Relaxed structures from a DFT study of interstitial H in amorphous Ga2O3

They can include metastable forms and reference structures, such as a clean host or a free molecule. Learned potentials proposed many of the starting structures, and made any amorphous part.

A periodic cell (72 Ga, 1 H and 108 O atoms, charge +1), relaxed in r2SCAN:
181
Lattice="12.8193 0 0 0 12.8193 0 0 0 12.8193" pbc="T T T"
O 3.845 7.934 0.116
Ga 8.315 9.393 0.125
O 12.065 9.69 0.052
O 10.648 2.297 0.278
Ga 11.509 3.912 0.343
O 2.744 12.589 0.381
O 8.146 3.868 0.522
O 1.747 9.752 0.555
O 5.775 0.069 0.679
Ga 6.517 1.755 0.675
O 8.164 11.16 0.721
Ga 1.617 1.168 0.767
Ga 1.926 4.626 0.822
Ga 4.78 6.459 0.898
O 0.466 7.351 0.922
O 10.523 12.239 0.885
Ga 3.145 10.911 1.104
O 6.578 5.582 1.348
Ga 11.484 6.85 1.316
O 8.629 8.19 1.397
O 0.111 0.405 1.538
Ga 11.177 1.111 1.601
O 2.007 2.809 1.562
O 10.99 5.124 1.688
O 3.573 5.411 1.805
Ga 0.222 9.132 1.751
Ga 7.388 7.107 2.03
O 5.666 7.823 2.022
O 4.854 10.72 2.051
Ga 7.351 4.054 2.249
Ga 9.088 12.016 2.163
O 6.663 2.34 2.395
O 11.994 2.857 2.467
O 1.016 5.053 2.528
O 11.471 8.207 2.525
Ga 5.541 12.395 2.54
O 4.408 1.2 2.648
H 3.443 1.102 2.837
O 12.421 10.549 2.819
O 9.82 0.823 2.946
O 2.367 11.041 2.894
Ga 0.937 3.207 3.027
O 1.517 8.342 3.045
Ga 0.595 12.107 2.991
Ga 5.415 9.308 3.066
O 7.315 12.251 3.087
O 8.843 4.008 3.341
Ga 10.752 3.995 3.34
O 1.905 0.669 3.535
Ga 1.402 6.57 3.503
O 9.478 10.773 3.51
Ga 5.181 2.636 3.598
O 5.831 4.449 3.627
Ga 4.097 5.161 3.578
Ga 10.919 9.556 3.702
O 7.832 6.679 3.78
O 3.506 3.474 4.149
O 6.985 9.465 4.057
Ga 2.349 9.475 4.168
O 4.167 9.011 4.361
O 12.476 0.028 4.521
O 2.977 6.291 4.497
Ga 7.864 11.071 4.471
O 4.824 12.176 4.471
Ga 2.976 12.27 4.497
Ga 9.663 1.297 4.749
Ga 8.654 5.273 4.667
O 10.528 5.421 4.676
Ga 8.093 8.173 4.842
O 10.895 2.719 4.876
O 1.019 3.021 4.858
O 9.914 8.29 4.86
O 0.431 6.76 5.12
Ga 0.861 1.192 5.312
O 5.715 2.078 5.289
O 1.965 10.866 5.298
O 11.641 10.037 5.427
Ga 5.835 0.31 5.712
O 8.371 2.119 5.805
Ga 2.621 3.527 5.758
Ga 11.69 11.83 5.839
Ga 11.64 6.285 5.857
O 7.38 12.187 5.878
O 10.033 12.633 5.9
O 2.446 0.517 6.009
O 7.597 4.939 6.088
O 2.421 8.538 6.218
Ga 4.271 8.667 6.182
Ga 6.601 3.348 6.306
Ga 1.913 6.749 6.331
O 8.575 9.983 6.295
O 7.282 7.652 6.448
Ga 11.576 3.163 6.51
Ga 10.385 9.191 6.543
O 12.351 4.79 6.776
O 0.008 1.852 6.939
O 2.371 5.009 6.871
O 5.465 9.878 6.868
O 5.228 4.522 7.014
Ga 6.329 6.091 7.042
Ga 1.546 10.7 7.071
O 10.879 7.419 7.163
Ga 8.8 11.761 7.24
O 0.11 11.918 7.218
O 3.253 2.651 7.273
O 4.756 7.234 7.252
O 5.004 0.256 7.41
Ga 7.202 9.279 7.424
Ga 8.821 2.104 7.591
Ga 3.188 0.809 7.652
O 10.343 3.102 7.915
O 10.428 10.579 7.911
O 3.1 11.315 7.95
O 7.212 2.865 8.022
Ga 5.284 11.359 7.978
O 0.956 6.838 8.068
Ga 3.663 4.212 8.269
O 7.215 11.104 8.338
O 8.938 0.437 8.356
Ga 0.578 5.031 8.361
O 0.605 9.826 8.439
Ga 0.189 1.271 8.678
Ga 12.002 11.072 8.828
O 6.708 5.835 8.88
Ga 10.871 6.836 8.934
Ga 4.265 7.411 9.041
O 1.973 0.839 9.107
O 2.898 8.623 9.14
O 11.704 0.103 9.207
O 7.543 8.774 9.189
Ga 6.64 3.998 9.335
O 11.73 5.231 9.317
Ga 0.924 8.216 9.295
O 1.744 4.041 9.353
O 3.637 5.755 9.418
O 4.878 3.406 9.635
Ga 3.154 10.371 9.562
O 4.992 10.648 9.681
Ga 10.059 0.556 9.82
Ga 10.896 3.59 9.754
O 9.3 6.666 9.823
O 12.476 2.616 9.881
O 11.828 8.103 9.865
Ga 7.303 7.151 10.083
Ga 6.899 10.324 10.102
O 9.694 2.251 10.341
O 5.386 7.838 10.402
O 2.037 11.244 10.731
O 7.62 3.885 10.843
O 12.111 10.86 10.756
Ga 2.344 0.227 10.922
O 4.182 0.653 10.951
Ga 1.124 3.195 10.962
O 6.763 11.975 11.028
O 1.243 8.489 11.132
O 9.63 12.184 11.101
Ga 4.473 2.485 11.193
Ga 3.549 5.208 11.156
Ga 9.477 5.993 11.542
Ga 11.227 8.564 11.544
O 2.969 3.486 11.646
O 10.356 4.368 11.597
Ga 0.796 10.21 11.74
O 1.26 1.431 11.756
O 7.704 6.455 11.802
O 6.842 9.358 11.819
O 9.716 9.63 11.753
Ga 5.032 8.907 11.904
Ga 5.13 12.146 11.925
Ga 9.045 2.814 12.036
O 5.1 5.585 12.066
Ga 10.828 11.172 12.187
Ga 8.141 12.381 12.154
Ga 6.783 4.745 12.298
O 2.258 5.906 12.278
O 4.252 10.564 12.261
O 10.749 7.018 12.433
O 5.615 2.966 12.508
O 0.392 4.052 12.511
O 8.079 1.295 12.642
Ga 1.959 7.707 12.663

A periodic cell (72 Ga, 1 H and 108 O atoms, charge +1), relaxed in HSE06:
181
Lattice="12.8193 0 0 0 12.8193 0 0 0 12.8193" pbc="T T T"
O 12.072 9.694 0.043
O 3.845 7.923 0.102
Ga 8.311 9.408 0.117
O 10.641 2.314 0.289
Ga 11.503 3.925 0.335
O 2.738 12.586 0.406
O 8.13 3.865 0.514
O 1.747 9.75 0.559
O 5.77 0.077 0.68
Ga 6.518 1.76 0.669
O 8.176 11.175 0.709
Ga 1.614 1.166 0.767
Ga 1.921 4.625 0.827
Ga 4.779 6.455 0.893
O 0.465 7.361 0.92
O 10.53 12.248 0.878
Ga 3.137 10.911 1.117
O 6.582 5.595 1.342
Ga 11.484 6.863 1.307
O 8.602 8.199 1.38
O 0.111 0.426 1.563
Ga 11.174 1.119 1.599
O 1.99 2.809 1.562
O 11.005 5.136 1.683
O 3.576 5.404 1.794
Ga 0.225 9.134 1.755
Ga 7.376 7.119 2.034
O 5.654 7.827 2.023
O 4.844 10.726 2.066
Ga 7.343 4.062 2.239
Ga 9.095 12.02 2.156
O 6.661 2.348 2.384
O 11.979 2.873 2.478
O 1.023 5.055 2.528
O 11.461 8.22 2.511
Ga 5.542 12.398 2.537
O 4.418 1.197 2.669
O 12.421 10.552 2.814
O 9.828 0.82 2.946
H 3.458 1.094 2.862
O 2.36 11.021 2.912
Ga 0.918 3.214 3.02
Ga 0.598 12.104 2.998
O 1.498 8.335 3.066
Ga 5.409 9.31 3.069
O 7.316 12.252 3.075
O 8.839 4.037 3.326
Ga 10.741 4.008 3.34
Ga 1.406 6.564 3.514
O 9.471 10.775 3.499
O 1.919 0.645 3.552
Ga 5.197 2.635 3.605
O 5.829 4.45 3.607
Ga 4.094 5.148 3.562
Ga 10.913 9.56 3.695
O 7.832 6.697 3.779
O 6.98 9.474 4.057
O 3.529 3.471 4.163
Ga 2.35 9.454 4.184
O 4.17 9.001 4.365
O 12.49 0.02 4.531
O 2.98 6.272 4.484
Ga 7.858 11.079 4.455
Ga 2.979 12.246 4.508
O 4.825 12.181 4.477
Ga 9.674 1.298 4.748
Ga 8.646 5.287 4.658
O 10.52 5.422 4.685
O 1.039 3.006 4.845
Ga 8.085 8.186 4.846
O 10.891 2.728 4.88
O 9.901 8.305 4.857
O 0.431 6.734 5.127
Ga 0.877 1.183 5.309
O 5.741 2.077 5.291
O 1.985 10.842 5.321
O 11.627 10.042 5.418
Ga 5.836 0.307 5.715
O 8.384 2.115 5.803
Ga 2.624 3.537 5.753
Ga 11.685 11.828 5.838
Ga 11.641 6.27 5.867
O 7.382 12.182 5.869
O 10.032 12.631 5.893
O 2.442 0.491 6.025
O 7.589 4.943 6.073
O 2.435 8.502 6.206
Ga 4.276 8.649 6.184
Ga 6.608 3.351 6.312
Ga 1.904 6.737 6.338
O 8.572 9.98 6.309
O 7.275 7.657 6.446
Ga 11.582 3.153 6.511
Ga 10.381 9.193 6.535
O 12.353 4.78 6.786
O 0.015 1.848 6.934
O 2.386 5.01 6.869
O 5.454 9.869 6.877
O 5.242 4.52 7.028
Ga 6.337 6.091 7.049
Ga 1.545 10.739 7.087
O 10.88 7.418 7.157
Ga 8.794 11.757 7.232
O 0.095 11.918 7.22
O 3.25 2.658 7.267
O 4.772 7.234 7.268
O 4.997 0.246 7.406
Ga 7.193 9.282 7.426
Ga 3.195 0.825 7.649
Ga 8.828 2.096 7.583
O 10.353 3.083 7.915
O 10.435 10.576 7.904
O 7.229 2.871 8.018
O 3.102 11.309 7.968
Ga 5.269 11.351 7.981
O 0.953 6.834 8.077
O 8.949 0.432 8.348
Ga 3.674 4.215 8.265
O 7.201 11.105 8.336
Ga 0.564 5.036 8.378
O 0.616 9.838 8.445
Ga 0.189 1.271 8.672
Ga 11.998 11.07 8.831
O 6.726 5.829 8.879
Ga 10.869 6.847 8.931
Ga 4.263 7.405 9.048
O 1.974 0.836 9.098
O 2.897 8.616 9.15
O 11.71 0.103 9.211
O 7.527 8.777 9.188
Ga 6.641 3.993 9.33
O 11.71 5.232 9.308
Ga 0.924 8.223 9.293
O 1.736 4.056 9.361
O 3.652 5.744 9.426
O 4.884 3.391 9.623
Ga 3.148 10.363 9.569
O 4.984 10.642 9.685
Ga 10.063 0.555 9.815
Ga 10.899 3.583 9.751
O 9.305 6.689 9.822
O 12.484 2.619 9.873
O 11.832 8.102 9.868
Ga 7.3 7.153 10.078
Ga 6.882 10.324 10.098
O 9.709 2.248 10.347
O 5.384 7.838 10.403
O 2.045 11.243 10.744
O 7.616 3.876 10.838
O 12.114 10.864 10.757
Ga 2.342 0.229 10.908
O 4.174 0.651 10.965
Ga 1.126 3.195 10.964
O 6.754 11.968 11.034
O 1.246 8.491 11.132
O 9.633 12.191 11.099
Ga 4.476 2.482 11.184
Ga 3.544 5.203 11.163
Ga 9.479 6.001 11.531
Ga 11.227 8.572 11.543
O 2.972 3.481 11.631
O 10.352 4.374 11.593
Ga 0.797 10.207 11.743
O 1.269 1.428 11.755
O 7.705 6.442 11.783
O 6.839 9.362 11.815
O 9.723 9.64 11.76
Ga 5.031 8.909 11.904
Ga 5.125 12.145 11.935
Ga 9.04 2.817 12.032
O 5.097 5.574 12.069
Ga 8.14 12.388 12.139
Ga 10.829 11.177 12.183
Ga 6.783 4.744 12.288
O 2.256 5.9 12.284
O 4.258 10.562 12.275
O 10.744 7.027 12.428
O 5.616 2.958 12.494
O 0.39 4.046 12.511
O 8.073 1.298 12.629
Ga 1.957 7.704 12.66

A periodic cell (72 Ga and 108 O atoms), relaxed in r2SCAN:
180
Lattice="12.8193 0 0 0 12.8193 0 0 0 12.8193" pbc="T T T"
O 3.854 7.939 0.114
Ga 8.314 9.38 0.12
O 12.084 9.683 0.087
O 10.632 2.297 0.287
Ga 11.515 3.9 0.34
O 2.759 12.626 0.278
O 8.1 3.826 0.537
Ga 6.51 1.756 0.644
O 1.77 9.807 0.591
O 5.751 0.075 0.677
Ga 1.629 1.189 0.739
O 8.161 11.145 0.719
Ga 1.858 4.671 0.896
Ga 4.781 6.466 0.931
O 10.512 12.235 0.879
O 0.514 7.336 0.986
Ga 3.173 10.986 1.062
Ga 11.519 6.833 1.346
O 0.107 0.351 1.436
O 6.572 5.574 1.379
O 8.622 8.176 1.395
O 2.031 2.846 1.488
Ga 11.194 1.112 1.596
O 11.017 5.105 1.699
Ga 0.24 9.146 1.776
O 3.561 5.464 1.854
Ga 7.382 7.103 2.049
O 5.661 7.828 2.057
O 4.832 10.722 2.062
Ga 9.102 11.994 2.167
Ga 7.313 4.028 2.284
O 6.575 2.328 2.369
O 12.048 2.815 2.463
O 11.501 8.199 2.548
O 1.044 5.034 2.614
Ga 5.579 12.392 2.561
O 12.43 10.565 2.836
O 9.843 0.8 2.948
O 4.337 0.992 2.878
O 2.385 11.353 2.867
O 1.585 8.434 3.05
Ga 0.525 12.176 3.017
Ga 1.056 3.012 3.076
Ga 5.387 9.318 3.099
O 7.352 12.224 3.083
O 8.857 3.988 3.322
Ga 10.801 3.957 3.338
O 1.618 0.994 3.465
Ga 1.447 6.629 3.51
O 9.483 10.742 3.51
Ga 5.092 2.551 3.59
Ga 4.074 5.146 3.617
O 5.785 4.383 3.653
Ga 10.933 9.544 3.725
O 7.838 6.654 3.787
Ga 3.173 0.007 4.063
O 3.427 3.458 4.144
O 6.976 9.445 4.072
Ga 2.354 9.744 4.058
O 4.096 9.07 4.369
O 12.401 0.041 4.546
O 3.004 6.334 4.544
Ga 7.87 11.049 4.481
O 4.85 12.035 4.552
Ga 8.68 5.242 4.658
O 10.553 5.4 4.666
Ga 9.699 1.254 4.758
Ga 8.097 8.15 4.848
O 10.903 2.703 4.878
O 0.939 3.084 4.944
O 9.916 8.26 4.865
O 0.451 6.817 5.133
O 1.671 10.89 5.226
Ga 0.819 1.196 5.324
O 5.704 2.044 5.291
O 11.621 10.009 5.451
Ga 5.831 0.261 5.706
O 2.521 0.591 5.812
O 8.388 2.092 5.78
Ga 2.559 3.54 5.781
Ga 11.656 6.294 5.84
Ga 11.722 11.794 5.878
O 7.41 12.179 5.88
O 10.051 12.6 5.925
O 7.594 4.919 6.064
Ga 4.245 8.695 6.182
Ga 6.583 3.334 6.279
O 8.582 9.961 6.303
Ga 1.919 6.796 6.364
O 2.429 8.593 6.426
Ga 11.606 3.163 6.499
O 7.298 7.629 6.457
Ga 10.375 9.171 6.564
O 12.342 4.805 6.785
O 2.37 5.037 6.891
O 5.489 9.858 6.854
O 12.81 1.816 6.96
O 5.221 4.518 6.995
Ga 6.325 6.079 7.032
Ga 1.538 10.546 6.985
O 10.874 7.4 7.168
Ga 8.807 11.751 7.246
O 3.22 2.643 7.269
O 4.761 7.244 7.251
O 0.132 11.88 7.254
O 4.998 0.247 7.413
Ga 7.205 9.263 7.426
Ga 3.166 0.766 7.542
Ga 8.833 2.093 7.562
O 10.353 3.093 7.901
O 10.436 10.556 7.937
O 3.096 11.251 7.866
O 7.23 2.868 7.994
Ga 5.257 11.338 7.951
O 0.939 6.841 8.1
Ga 3.659 4.198 8.27
O 7.211 11.095 8.332
O 8.939 0.435 8.357
Ga 0.576 5.035 8.359
O 0.634 9.806 8.482
Ga 0.202 1.237 8.694
Ga 12.032 11.057 8.835
O 6.726 5.825 8.868
Ga 10.873 6.824 8.939
Ga 4.268 7.395 9.042
O 1.992 0.79 9.054
O 11.71 0.083 9.238
O 7.55 8.764 9.191
O 1.739 4.04 9.339
Ga 6.662 3.988 9.318
O 11.726 5.219 9.328
Ga 0.922 8.201 9.345
O 2.896 8.58 9.284
O 3.659 5.735 9.439
Ga 3.12 10.369 9.506
O 4.907 3.384 9.586
Ga 10.899 3.573 9.742
O 4.973 10.63 9.659
Ga 10.059 0.544 9.821
O 9.305 6.665 9.839
O 12.482 2.608 9.871
O 11.821 8.088 9.879
Ga 7.31 7.138 10.086
Ga 6.886 10.321 10.084
O 9.701 2.243 10.346
O 5.404 7.813 10.401
O 2.041 11.234 10.718
O 7.623 3.883 10.841
O 12.121 10.84 10.78
Ga 2.362 0.221 10.91
O 4.204 0.64 10.897
Ga 1.131 3.203 10.954
O 6.769 11.966 11.02
Ga 4.483 2.468 11.133
O 9.632 12.163 11.096
Ga 3.553 5.197 11.184
O 1.18 8.469 11.202
O 2.985 3.464 11.576
O 10.342 4.362 11.61
Ga 9.491 6 11.56
Ga 11.264 8.557 11.569
O 1.26 1.435 11.715
O 7.711 6.443 11.814
O 6.845 9.353 11.808
O 9.738 9.61 11.775
Ga 0.814 10.225 11.77
Ga 5.029 8.907 11.881
Ga 5.137 12.158 11.906
Ga 9.037 2.815 12.036
O 5.1 5.585 12.099
Ga 10.835 11.162 12.194
Ga 8.147 12.364 12.152
Ga 6.777 4.734 12.305
O 2.266 5.891 12.312
O 4.273 10.572 12.254
O 5.607 2.952 12.462
O 0.382 4.075 12.493
O 10.784 7.006 12.459
O 8.074 1.281 12.624
Ga 1.978 7.697 12.688

A periodic cell (72 Ga and 108 O atoms), relaxed in HSE06:
180
Lattice="12.8193 0 0 0 12.8193 0 0 0 12.8193" pbc="T T T"
O 3.855 7.929 0.102
Ga 8.306 9.397 0.112
O 12.088 9.685 0.079
O 10.625 2.315 0.298
Ga 11.508 3.913 0.33
O 2.756 12.627 0.294
O 8.086 3.827 0.529
Ga 6.511 1.762 0.639
O 1.768 9.813 0.597
O 5.75 0.083 0.675
Ga 1.624 1.187 0.734
O 8.171 11.161 0.705
Ga 1.855 4.669 0.904
Ga 4.78 6.462 0.93
O 10.517 12.243 0.871
O 0.509 7.347 0.979
Ga 3.167 10.99 1.067
Ga 11.52 6.841 1.342
O 6.577 5.589 1.374
O 8.585 8.19 1.381
O 0.104 0.369 1.452
O 2.013 2.844 1.488
Ga 11.19 1.12 1.592
O 11.036 5.112 1.698
O 3.565 5.456 1.849
Ga 0.239 9.148 1.776
Ga 7.364 7.118 2.058
O 5.64 7.827 2.075
O 4.821 10.728 2.073
Ga 9.11 11.997 2.159
Ga 7.309 4.038 2.275
O 6.577 2.339 2.358
O 12.037 2.822 2.477
O 11.492 8.21 2.537
O 1.054 5.038 2.617
Ga 5.581 12.397 2.553
O 12.433 10.567 2.833
O 9.853 0.793 2.95
O 4.352 1.001 2.884
O 2.382 11.355 2.885
Ga 0.525 12.177 3.02
Ga 1.037 3.01 3.072
O 1.573 8.427 3.059
Ga 5.373 9.321 3.108
O 7.353 12.224 3.067
O 8.857 4.016 3.308
Ga 10.794 3.966 3.34
O 1.623 0.993 3.468
Ga 1.457 6.624 3.526
O 9.475 10.741 3.498
Ga 5.111 2.556 3.596
O 5.787 4.388 3.636
Ga 4.076 5.14 3.606
Ga 10.926 9.547 3.72
O 7.841 6.671 3.788
Ga 3.182 0.019 4.053
O 6.967 9.452 4.074
Ga 2.344 9.742 4.059
O 3.454 3.46 4.161
O 4.085 9.076 4.38
O 3.014 6.325 4.537
Ga 7.864 11.056 4.461
O 4.856 12.051 4.546
O 12.416 0.036 4.555
Ga 8.677 5.256 4.651
O 10.55 5.399 4.677
Ga 9.716 1.249 4.758
O 10.903 2.708 4.881
O 0.957 3.078 4.939
Ga 8.089 8.163 4.854
O 9.903 8.273 4.864
O 0.456 6.797 5.145
O 1.644 10.85 5.242
Ga 0.833 1.194 5.32
O 5.729 2.046 5.293
O 11.605 10.012 5.442
Ga 5.837 0.261 5.705
O 2.525 0.574 5.81
O 8.405 2.082 5.777
Ga 2.564 3.556 5.777
Ga 11.662 6.277 5.852
Ga 11.73 11.788 5.878
O 7.415 12.174 5.869
O 10.06 12.593 5.921
O 7.589 4.923 6.051
Ga 4.242 8.683 6.189
Ga 6.588 3.341 6.286
O 8.58 9.957 6.316
Ga 1.909 6.789 6.382
Ga 11.611 3.151 6.502
O 7.294 7.634 6.456
O 2.438 8.566 6.45
Ga 10.372 9.171 6.557
O 12.349 4.791 6.794
O 2.388 5.043 6.892
O 5.481 9.851 6.858
O -0.001 1.807 6.955
O 5.235 4.518 7.009
Ga 6.334 6.082 7.039
Ga 1.536 10.544 7
O 10.879 7.399 7.166
Ga 8.806 11.745 7.236
O 3.215 2.651 7.264
O 4.777 7.246 7.266
O 0.125 11.866 7.262
O 4.986 0.232 7.402
Ga 7.198 9.266 7.427
Ga 3.17 0.784 7.531
Ga 8.838 2.084 7.553
O 10.362 3.071 7.9
O 10.442 10.548 7.934
O 3.096 11.226 7.873
Ga 5.239 11.327 7.949
O 7.247 2.874 7.988
O 0.932 6.832 8.116
O 8.948 0.428 8.349
Ga 3.67 4.202 8.266
O 7.196 11.097 8.327
Ga 0.56 5.034 8.38
O 0.637 9.804 8.496
Ga 0.203 1.23 8.688
Ga 12.028 11.052 8.838
O 6.744 5.819 8.868
Ga 10.872 6.834 8.939
O 1.995 0.781 9.039
Ga 4.267 7.388 9.049
O 11.714 0.081 9.238
O 7.534 8.769 9.189
Ga 6.665 3.983 9.313
O 11.702 5.215 9.319
O 2.896 8.568 9.3
O 1.731 4.055 9.35
O 3.674 5.723 9.448
Ga 0.923 8.199 9.353
Ga 3.113 10.357 9.512
O 4.914 3.371 9.575
Ga 10.903 3.561 9.736
O 4.965 10.626 9.66
Ga 10.062 0.542 9.813
O 9.309 6.689 9.842
O 12.492 2.608 9.859
O 11.828 8.077 9.896
Ga 7.307 7.142 10.08
Ga 6.87 10.324 10.077
O 9.716 2.238 10.353
O 5.404 7.813 10.402
O 2.049 11.232 10.727
O 7.62 3.875 10.837
O 12.126 10.849 10.784
Ga 2.363 0.22 10.895
O 4.198 0.638 10.908
Ga 1.133 3.201 10.956
O 6.762 11.963 11.022
Ga 4.486 2.465 11.124
O 9.633 12.169 11.093
Ga 3.55 5.191 11.192
O 1.189 8.471 11.206
O 2.989 3.457 11.563
O 10.337 4.368 11.607
Ga 9.49 6.006 11.552
Ga 11.259 8.559 11.577
O 1.27 1.431 11.709
O 7.709 6.43 11.795
O 6.84 9.36 11.802
O 9.744 9.618 11.784
Ga 0.815 10.221 11.772
Ga 5.027 8.908 11.878
Ga 5.135 12.158 11.913
Ga 9.032 2.819 12.032
O 5.096 5.575 12.104
Ga 8.146 12.373 12.137
Ga 10.835 11.167 12.189
Ga 6.776 4.734 12.295
O 2.265 5.882 12.322
O 4.279 10.572 12.265
O 5.609 2.945 12.448
O 0.38 4.068 12.492
O 10.77 7.012 12.463
O 8.069 1.286 12.613
Ga 1.977 7.69 12.687

A periodic cell (72 Ga, 1 H and 108 O atoms, charge +1), relaxed in r2SCAN:
181
Lattice="12.8193 0 0 0 12.8193 0 0 0 12.8193" pbc="T T T"
O 3.852 7.941 0.133
Ga 8.332 9.376 0.133
O 12.093 9.681 0.076
O 10.633 2.301 0.284
Ga 11.522 3.899 0.347
O 2.788 12.636 0.302
O 5.762 0.168 0.602
Ga 6.597 1.857 0.586
O 7.983 3.675 0.57
O 1.777 9.796 0.587
Ga 1.633 1.181 0.736
O 8.145 11.147 0.727
Ga 1.88 4.648 0.889
Ga 4.779 6.46 0.931
O 10.519 12.229 0.866
O 0.52 7.334 0.983
Ga 3.176 10.984 1.076
Ga 11.522 6.831 1.343
O 0.106 0.356 1.43
O 6.576 5.546 1.395
O 8.648 8.167 1.401
O 2.048 2.823 1.508
Ga 11.192 1.112 1.584
O 11.004 5.105 1.699
Ga 0.253 9.14 1.769
O 3.585 5.431 1.858
Ga 7.409 7.076 2.028
O 5.695 7.833 2.017
O 4.87 10.758 2.104
Ga 9.12 11.991 2.158
Ga 7.246 3.998 2.349
O 6.468 2.291 2.365
Ga 5.681 12.422 2.375
O 12.042 2.814 2.457
O 11.508 8.2 2.541
O 1.049 5.016 2.598
O 12.452 10.553 2.844
O 9.841 0.801 2.937
O 2.392 11.27 2.854
Ga 0.523 12.176 2.993
Ga 1.042 3.027 3.068
O 1.58 8.405 3.064
Ga 5.432 9.306 3.067
O 7.36 12.231 3.098
O 4.428 0.754 3.156
O 8.833 3.977 3.324
Ga 10.785 3.953 3.33
O 1.648 0.912 3.489
Ga 1.452 6.596 3.505
O 9.504 10.75 3.508
Ga 5.052 2.472 3.636
Ga 4.089 5.111 3.622
O 5.796 4.341 3.714
Ga 10.946 9.537 3.719
O 7.832 6.653 3.783
O 3.43 3.416 4.136
O 6.993 9.464 4.074
Ga 2.364 9.674 4.082
Ga 3.086 12.636 4.194
O 4.156 9.092 4.373
O 12.405 0.021 4.544
O 3.017 6.313 4.529
Ga 7.906 11.056 4.489
Ga 9.692 1.257 4.748
Ga 8.681 5.245 4.653
O 10.549 5.398 4.653
Ga 8.098 8.15 4.835
O 10.893 2.703 4.869
O 0.943 3.07 4.928
O 9.916 8.269 4.86
O 4.796 11.916 4.934
O 0.443 6.79 5.116
O 1.955 10.986 5.239
Ga 0.816 1.187 5.324
O 5.688 2.054 5.351
O 11.656 9.996 5.444
H 4.83 11.065 5.402
O 8.368 2.071 5.775
Ga 2.557 3.522 5.783
Ga 11.649 6.284 5.836
Ga 5.911 0.342 5.869
O 2.527 0.642 5.869
Ga 11.702 11.789 5.869
O 7.423 12.173 5.898
O 10.041 12.597 5.914
O 7.623 4.944 6.086
Ga 4.237 8.649 6.188
Ga 6.58 3.385 6.282
O 2.402 8.595 6.321
O 8.589 9.973 6.305
Ga 1.895 6.784 6.353
O 7.268 7.661 6.438
Ga 11.597 3.163 6.491
Ga 10.386 9.168 6.554
O 12.338 4.803 6.785
O 5.44 9.911 6.824
O 2.373 5.037 6.876
O 12.805 1.822 6.953
O 5.224 4.559 6.98
Ga 6.344 6.102 7.048
Ga 1.577 10.614 6.986
O 10.868 7.399 7.161
O 0.15 11.878 7.211
O 3.241 2.673 7.286
O 4.771 7.26 7.283
Ga 8.828 11.743 7.259
Ga 7.184 9.288 7.41
O 5.027 0.289 7.535
Ga 3.184 0.814 7.59
Ga 8.825 2.094 7.557
O 10.345 3.094 7.889
O 10.459 10.564 7.919
O 3.12 11.282 7.908
O 7.227 2.88 7.988
Ga 5.238 11.351 8.024
O 0.929 6.846 8.08
Ga 3.672 4.234 8.258
O 7.193 11.084 8.335
O 8.933 0.433 8.356
Ga 0.56 5.041 8.365
O 0.67 9.83 8.471
Ga 0.197 1.264 8.692
Ga 12.053 11.06 8.826
O 6.73 5.827 8.883
Ga 10.862 6.839 8.937
O 1.978 0.807 9.063
Ga 4.274 7.398 9.072
O 11.716 0.083 9.202
O 2.893 8.581 9.22
O 7.522 8.749 9.171
Ga 6.675 3.988 9.332
O 1.722 4.053 9.342
O 11.705 5.229 9.331
Ga 0.922 8.207 9.326
O 3.647 5.743 9.446
Ga 3.107 10.355 9.525
O 4.91 3.405 9.577
Ga 10.89 3.577 9.726
O 4.966 10.596 9.704
Ga 10.07 0.544 9.81
O 12.47 2.613 9.878
O 9.301 6.696 9.855
O 11.827 8.103 9.865
Ga 7.306 7.137 10.108
Ga 6.892 10.289 10.094
O 9.708 2.244 10.329
O 5.402 7.812 10.431
O 2.06 11.232 10.745
O 12.141 10.848 10.768
Ga 2.349 0.225 10.901
O 4.193 0.63 10.862
O 7.645 3.886 10.853
Ga 1.125 3.205 10.953
O 6.775 11.942 11.008
Ga 4.466 2.458 11.1
O 9.648 12.146 11.072
Ga 3.558 5.187 11.187
O 1.21 8.468 11.182
O 2.977 3.456 11.57
O 10.324 4.361 11.632
Ga 9.496 6.008 11.562
Ga 11.266 8.555 11.562
O 1.254 1.431 11.718
O 7.713 6.422 11.838
O 6.867 9.33 11.817
O 9.745 9.613 11.778
Ga 0.821 10.215 11.77
Ga 5.045 8.906 11.917
Ga 5.135 12.164 11.872
Ga 9.053 2.809 12.023
O 5.103 5.594 12.099
Ga 8.162 12.337 12.127
Ga 10.854 11.163 12.179
Ga 6.761 4.715 12.313
O 2.279 5.882 12.323
O 4.306 10.577 12.303
O 5.583 2.967 12.417
O 0.391 4.065 12.504
O 10.798 7.003 12.452
O 8.113 1.252 12.578
Ga 1.981 7.689 12.682
